Relaxed surfaces of CuTaW3S8 (P63/mmc)

Miller indices refer to the conventional cell with roughly a = 6.5 Å, c = 12.7 Å. A slab's termination, or an adsorbate's site, needn't be the most stable one. Unless it was free, the lattice is the bulk crystal's, which may come from another functional.

A (11-23) slab (10 Cu, 80 S, 10 Ta and 30 W atoms), relaxed in r2SCAN with the first 44 atoms held:
130
Lattice="11.1942 0 0 5.5971 15.9018 0 0 0 27.4216" pbc="T T F"
S 1.866 4.298 11.644
S 7.503 4.284 11.634
S 12.147 12.257 11.606
S 6.55 12.214 11.662
Cu 11.194 9.992 11.947
S 4.644 7.769 12.232
S 9.329 15.685 12.249
S 10.241 7.727 12.287
S 14.885 15.699 12.259
Ta 5.597 5.524 12.587
W 11.215 5.524 12.587
W 8.406 13.485 12.573
W 14.003 13.464 12.601
S 4.644 3.278 12.942
S 10.241 3.321 12.887
S 9.288 11.25 12.915
S 14.926 11.264 12.925
Cu 11.194 1.056 13.227
S 13.06 6.749 13.53
S 7.503 6.763 13.54
S 12.147 14.735 13.512
S 6.55 14.693 13.568
W 2.788 4.549 13.854
W 8.385 4.528 13.882
W 5.577 12.49 13.868
Ta 11.194 12.49 13.868
S 1.906 2.314 14.195
S 7.463 2.328 14.206
S 12.147 10.244 14.223
S 6.55 10.286 14.168
Cu 5.597 8.022 14.508
S 4.644 5.757 14.849
S 10.241 5.799 14.793
S 9.288 13.729 14.821
S 14.926 13.715 14.811
W 5.617 3.554 15.149
Ta 11.194 3.554 15.149
W 14.003 11.515 15.135
W 8.406 11.494 15.162
S 4.644 1.351 15.448
S 10.241 1.308 15.504
S 3.691 9.28 15.476
S 9.329 9.294 15.487
Cu 11.194 14.987 15.789
S 6.228 2.217 6.93
S 13.538 9.958 6.907
S 11.706 2.424 7.106
S 7.765 10.603 7.53
S 4.636 7.228 7.69
S 10.177 7.435 7.671
S 9.302 15.438 7.718
S 14.97 15.38 7.75
Ta 5.869 9.241 7.839
W 8.101 1.405 7.891
W 2.429 1.465 7.945
W 11.616 9.248 7.864
Cu 12.449 4.163 8.224
Ta 5.804 0.657 8.81
W 13.742 8.394 8.764
W 0.252 0.649 8.883
W 8.198 8.573 8.919
S 7.48 6.32 9.044
S 6.555 14.307 9
S 12.127 14.284 9.034
S 13.025 6.151 9.056
S 4.626 9.759 9.736
S 10.307 9.881 9.703
Cu 6.908 10.92 9.737
S 3.684 1.923 9.814
S 9.359 1.859 9.787
W 5.615 7.472 10.057
Ta 11.169 7.469 10.061
W 8.407 15.478 10.074
W 14.002 15.478 10.065
S 4.673 5.274 10.304
S 9.309 13.265 10.33
S 14.9 13.253 10.339
S 10.249 5.246 10.359
Cu 5.622 2.945 10.819
S 13.107 8.727 10.996
S 6.558 0.812 11.09
S 1.003 0.887 11.057
S 7.431 8.732 11.093
W 2.801 6.477 11.313
W 8.396 6.509 11.297
Ta 5.595 14.485 11.293
W 11.164 14.473 11.295
S 1.88 4.778 16.099
S 7.463 4.776 16.103
S 6.544 12.718 16.157
S 12.148 12.695 16.157
W 2.793 2.563 16.422
W 8.394 2.587 16.423
Ta 5.585 10.477 16.45
W 11.16 10.491 16.444
S 1.859 0.324 16.629
S 12.146 8.287 16.698
S 7.488 0.366 16.816
S 6.573 8.184 16.766
S 4.644 3.842 17.358
S 10.289 3.757 17.425
S 9.303 11.709 17.4
S 14.902 11.712 17.384
W 11.222 1.529 17.67
Ta 5.543 1.584 17.737
S 9.304 7.146 17.677
S 3.636 7.195 17.737
W 8.432 9.499 17.679
W 13.984 9.499 17.686
S 10.28 15.159 17.948
S 15.774 15.154 17.892
Cu 6.69 14.308 17.96
S 1.88 2.682 18.66
S 7.5 2.779 18.718
Cu 10.634 5.568 18.653
S 12.094 10.568 18.715
W 2.873 0.468 18.78
W 5.258 8.273 18.794
Ta 10.946 8.304 18.847
S 6.491 10.47 18.757
W 8.654 0.602 18.968
Cu 6.036 4.52 19.069
S 4.543 1.657 19.949
S 10.395 1.668 19.947
S 6.105 6.552 19.888
S 3.696 9.581 19.897
S 9.251 9.583 19.906
S 11.954 6.665 20.037
S 7.524 14.799 19.993
S 13.16 15.384 20.4

A (11-23) slab (10 Cu, 80 S, 10 Ta and 30 W atoms), relaxed in r2SCAN with the first 44 atoms held:
130
Lattice="11.1942 0 0 5.5971 15.9018 0 0 0 27.4216" pbc="T T F"
S 1.866 4.298 11.644
S 7.503 4.284 11.634
S 12.147 12.257 11.606
S 6.55 12.214 11.662
Cu 11.194 9.992 11.947
S 4.644 7.769 12.232
S 9.329 15.685 12.249
S 10.241 7.727 12.287
S 14.885 15.699 12.259
Ta 5.597 5.524 12.587
W 11.215 5.524 12.587
W 8.406 13.485 12.573
W 14.003 13.464 12.601
S 4.644 3.278 12.942
S 10.241 3.321 12.887
S 9.288 11.25 12.915
S 14.926 11.264 12.925
Cu 11.194 1.056 13.227
S 13.06 6.749 13.53
S 7.503 6.763 13.54
S 12.147 14.735 13.512
S 6.55 14.693 13.568
W 2.788 4.549 13.854
W 8.385 4.528 13.882
W 5.577 12.49 13.868
Ta 11.194 12.49 13.868
S 1.906 2.314 14.195
S 7.463 2.328 14.206
S 12.147 10.244 14.223
S 6.55 10.286 14.168
Cu 5.597 8.022 14.508
S 4.644 5.757 14.849
S 10.241 5.799 14.793
S 9.288 13.729 14.821
S 14.926 13.715 14.811
W 5.617 3.554 15.149
Ta 11.194 3.554 15.149
W 14.003 11.515 15.135
W 8.406 11.494 15.162
S 4.644 1.351 15.448
S 10.241 1.308 15.504
S 3.691 9.28 15.476
S 9.329 9.294 15.487
Cu 11.194 14.987 15.789
S 6.234 2.195 6.93
S 13.536 9.963 6.911
S 11.712 2.422 7.104
S 7.764 10.607 7.529
S 4.635 7.23 7.689
S 10.178 7.437 7.671
S 9.305 15.431 7.718
S 14.975 15.369 7.749
Ta 5.871 9.242 7.84
W 8.116 1.395 7.89
W 2.433 1.46 7.943
W 11.615 9.25 7.865
Cu 12.452 4.163 8.219
Ta 5.802 0.65 8.808
W 13.742 8.396 8.764
W 0.255 0.647 8.881
W 8.199 8.575 8.921
S 7.479 6.322 9.043
S 6.557 14.306 9
S 12.128 14.279 9.034
S 13.025 6.152 9.055
S 4.623 9.761 9.736
S 10.306 9.883 9.706
Cu 6.913 10.931 9.729
S 3.689 1.918 9.81
S 9.362 1.858 9.785
W 5.615 7.474 10.057
Ta 11.168 7.469 10.061
W 8.408 15.477 10.074
W 14.003 15.475 10.063
S 4.673 5.275 10.304
S 9.31 13.263 10.33
S 14.901 13.251 10.34
S 10.248 5.247 10.358
Cu 5.614 2.947 10.825
S 13.106 8.727 10.997
S 6.559 0.813 11.087
S 1.004 0.886 11.056
S 7.43 8.731 11.095
W 2.801 6.477 11.312
W 8.395 6.51 11.296
Ta 5.595 14.484 11.293
W 11.164 14.474 11.294
S 1.878 4.78 16.096
S 7.464 4.775 16.102
S 6.544 12.715 16.159
S 12.147 12.696 16.157
W 2.791 2.565 16.419
W 8.394 2.586 16.424
W 11.16 10.491 16.444
Ta 5.586 10.472 16.452
S 1.861 0.325 16.621
S 12.143 8.286 16.697
S 7.485 0.367 16.829
S 6.573 8.176 16.762
S 4.636 3.848 17.345
S 10.292 3.753 17.426
S 9.301 11.705 17.401
S 14.902 11.705 17.386
W 11.236 1.53 17.666
Ta 5.544 1.596 17.744
S 9.305 7.144 17.68
S 3.628 7.182 17.721
W 8.431 9.492 17.68
W 13.985 9.491 17.687
S 15.781 15.144 17.889
Cu 6.698 14.304 17.966
S 10.276 15.182 17.959
S 1.882 2.702 18.658
S 7.51 2.772 18.727
Cu 10.636 5.565 18.653
S 12.095 10.565 18.715
W 2.849 0.49 18.773
W 5.253 8.241 18.785
Ta 10.949 8.302 18.848
S 6.484 10.448 18.762
W 8.678 0.592 18.977
Cu 5.944 4.415 19.137
S 4.545 1.696 19.942
S 6.063 6.494 19.864
S 3.692 9.553 19.895
S 9.251 9.577 19.906
S 10.41 1.663 19.954
S 11.958 6.662 20.036
S 7.516 14.818 19.996
S 13.18 15.384 20.412
